Relaxed structures: Pnma PtGe(001) on Fm-3m LiF(100)

3 cells of PtGe(001) on 8 of LiF(100), with [100] along [011]; the film is strained by +0.7% and −2.6% in the plane and +1.5% along its normal. The learned potential PET-MAD placed the film on the substrate, for up to three pairs of terminations. DFT then relaxed up to 6 Å on each side of the interface, with the rest of the substrate held and the rest of the film rigid, and the same atoms of each slab alone.

The interface (72 F, 24 Ge, 72 Li and 24 Pt atoms), relaxed in r2SCAN+rVV10:
192
Lattice="5.6093 0 0 0 11.2186 0 0 0 43.2" pbc="T T F"
F 1.407 1.402 6.804
F 4.212 1.402 6.804
F 1.407 4.207 6.804
F 4.212 4.207 6.804
F 1.407 7.011 6.804
F 4.212 7.011 6.804
F 1.407 9.816 6.804
F 4.212 9.816 6.804
Li 0.002 2.803 6.887
Li 2.806 2.803 6.887
Li 0.002 5.607 6.887
Li 2.806 5.607 6.887
Li 0.002 8.412 6.887
Li 2.806 8.412 6.887
Li 0.002 11.217 6.887
Li 2.806 11.217 6.887
F 0.003 0 8.831
F 2.807 0 8.831
Li 1.407 1.404 8.82
Li 4.211 1.404 8.82
F 0.003 2.804 8.831
F 2.807 2.804 8.831
Li 1.407 4.209 8.82
Li 4.211 4.209 8.82
F 0.003 5.609 8.831
F 2.807 5.609 8.831
Li 1.407 7.013 8.82
Li 4.211 7.013 8.82
F 0.003 8.413 8.831
F 2.807 8.413 8.831
Li 1.407 9.818 8.82
Li 4.211 9.818 8.82
Li 0 0 10.82
Li 2.805 0 10.82
F 1.402 1.402 10.82
F 4.207 1.402 10.82
Li 0 2.805 10.82
Li 2.805 2.805 10.82
F 1.402 4.207 10.82
F 4.207 4.207 10.82
Li 0 5.609 10.82
Li 2.805 5.609 10.82
F 1.402 7.012 10.82
F 4.207 7.012 10.82
Li 0 8.414 10.82
Li 2.805 8.414 10.82
F 1.402 9.816 10.82
F 4.207 9.816 10.82
F 0 0 12.803
F 2.805 0 12.803
Li 1.402 1.402 12.803
Li 4.207 1.402 12.803
F 0 2.805 12.803
F 2.805 2.805 12.803
Li 1.402 4.207 12.803
Li 4.207 4.207 12.803
F 0 5.609 12.803
F 2.805 5.609 12.803
Li 1.402 7.012 12.803
Li 4.207 7.012 12.803
F 0 8.414 12.803
F 2.805 8.414 12.803
Li 1.402 9.816 12.803
Li 4.207 9.816 12.803
Li 0 0 14.786
Li 2.805 0 14.786
F 1.402 1.402 14.786
F 4.207 1.402 14.786
Li 0 2.805 14.786
Li 2.805 2.805 14.786
F 1.402 4.207 14.786
F 4.207 4.207 14.786
Li 0 5.609 14.786
Li 2.805 5.609 14.786
F 1.402 7.012 14.786
F 4.207 7.012 14.786
Li 0 8.414 14.786
Li 2.805 8.414 14.786
F 1.402 9.816 14.786
F 4.207 9.816 14.786
F 0 0 16.769
F 2.805 0 16.769
Li 1.402 1.402 16.769
Li 4.207 1.402 16.769
F 0 2.805 16.769
F 2.805 2.805 16.769
Li 1.402 4.207 16.769
Li 4.207 4.207 16.769
F 0 5.609 16.769
F 2.805 5.609 16.769
Li 1.402 7.012 16.769
Li 4.207 7.012 16.769
F 0 8.414 16.769
F 2.805 8.414 16.769
Li 1.402 9.816 16.769
Li 4.207 9.816 16.769
Li 0.007 0.003 18.758
F 1.405 1.402 18.76
F 4.211 1.403 18.76
Li 0.004 2.801 18.758
Li 2.81 2.808 18.761
F 1.406 4.207 18.762
F 4.211 4.207 18.759
Li 0.01 5.605 18.758
Li 2.808 5.616 18.763
F 1.406 7.012 18.757
F 4.21 7.014 18.76
Li 0.004 8.418 18.759
Li 2.814 8.414 18.759
F 1.405 9.818 18.76
F 4.21 9.816 18.759
Li 2.809 11.215 18.76
F 0.006 -0.001 20.746
F 2.814 0.002 20.745
F 0.005 2.804 20.746
F 2.811 2.807 20.745
Li 1.407 4.207 20.748
Li 4.208 4.207 20.747
F 0.005 5.612 20.743
F 2.812 5.612 20.742
Li 4.215 7.014 20.741
F 0.006 8.416 20.745
F 2.813 8.414 20.742
Li 1.411 9.813 20.743
Li 1.415 1.399 20.758
Li 4.216 1.399 20.752
Li 1.421 7.017 20.754
Li 4.21 9.817 20.756
Li 2.836 0.013 22.722
Li 5.596 0.016 22.696
F 1.415 1.391 22.739
Li 2.823 2.817 22.706
Li 5.601 2.813 22.696
F 1.413 4.213 22.742
F 4.215 4.209 22.749
Li 2.828 5.602 22.707
Li 5.6 5.604 22.693
F 1.419 7.023 22.75
Li 2.831 8.403 22.735
Li 5.602 8.408 22.695
F 4.216 1.403 22.75
F 4.216 7.014 22.751
F 1.421 9.813 22.757
F 4.218 9.822 22.757
Ge 1.042 2.491 25.553
Ge 1.025 6.218 25.562
Ge 0.993 9.963 25.574
Pt 4.983 0.628 26.517
Pt 4.986 4.347 26.524
Pt 4.983 8.094 26.515
Pt 2.104 0.606 26.866
Pt 2.107 4.359 26.889
Pt 2.106 8.098 26.86
Ge 3.754 2.484 27.479
Ge 3.767 6.225 27.479
Ge 3.772 9.967 27.488
Ge 0.46 0.618 28.755
Ge 0.452 4.357 28.76
Ge 0.464 8.096 28.754
Pt 2.182 2.487 29.393
Pt 2.185 6.222 29.387
Pt 2.18 9.964 29.384
Pt 4.989 2.485 30.07
Pt 4.99 6.233 30.069
Pt 4.987 9.967 30.065
Ge 3.266 0.615 30.699
Ge 3.269 4.357 30.7
Ge 3.267 8.096 30.697
Ge 1.106 2.479 31.816
Ge 1.106 6.219 31.816
Ge 1.106 9.958 31.816
Pt 5.005 0.625 32.494
Pt 5.005 4.364 32.494
Pt 5.005 8.104 32.494
Pt 2.202 0.61 33.111
Pt 2.202 4.35 33.111
Pt 2.202 8.089 33.111
Ge 3.873 2.488 33.799
Ge 3.873 6.228 33.799
Ge 3.873 9.967 33.799
Ge 0.518 0.611 34.966
Ge 0.518 4.351 34.966
Ge 0.518 8.09 34.966
Pt 2.176 2.479 35.651
Pt 2.176 6.219 35.651
Pt 2.176 9.958 35.651
Pt 4.93 2.481 36.056
Pt 4.93 6.22 36.056
Pt 4.93 9.96 36.056
Ge 3.313 0.611 36.889
Ge 3.313 4.35 36.889
Ge 3.313 8.09 36.889

The strained slab of Pnma PtGe(001) alone (24 Ge and 24 Pt atoms), relaxed in r2SCAN+rVV10:
48
Lattice="5.6093 0 0 0 11.2186 0 0 0 25.6" pbc="T T F"
Ge 1.172 2.557 7.061
Ge 1.172 6.297 7.06
Ge 1.172 10.036 7.06
Pt 5.13 0.688 8.075
Pt 5.13 4.427 8.075
Pt 5.13 8.166 8.075
Pt 2.24 0.686 8.407
Pt 2.24 4.426 8.407
Pt 2.24 8.166 8.407
Ge 3.895 2.557 9.02
Ge 3.896 6.296 9.02
Ge 3.896 10.036 9.02
Ge 0.606 0.689 10.301
Ge 0.606 4.428 10.301
Ge 0.606 8.168 10.301
Pt 2.32 2.556 10.934
Pt 2.32 6.296 10.934
Pt 2.32 10.035 10.934
Pt 5.125 2.561 11.605
Pt 5.125 6.3 11.605
Pt 5.125 10.04 11.605
Ge 3.406 0.688 12.244
Ge 3.406 4.427 12.244
Ge 3.406 8.167 12.244
Ge 1.239 2.551 13.361
Ge 1.239 6.29 13.361
Ge 1.239 10.03 13.361
Pt 5.139 0.697 14.039
Pt 5.139 4.436 14.039
Pt 5.139 8.176 14.039
Pt 2.335 0.682 14.655
Pt 2.335 4.421 14.655
Pt 2.335 8.161 14.655
Ge 4.006 2.56 15.344
Ge 4.006 6.299 15.344
Ge 4.006 10.039 15.344
Ge 0.651 0.683 16.51
Ge 0.651 4.422 16.51
Ge 0.651 8.162 16.51
Pt 2.309 2.551 17.195
Pt 2.309 6.29 17.195
Pt 2.309 10.03 17.195
Pt 5.063 2.552 17.601
Pt 5.063 6.292 17.601
Pt 5.063 10.031 17.601
Ge 3.447 0.682 18.434
Ge 3.447 4.422 18.434
Ge 3.447 8.161 18.434
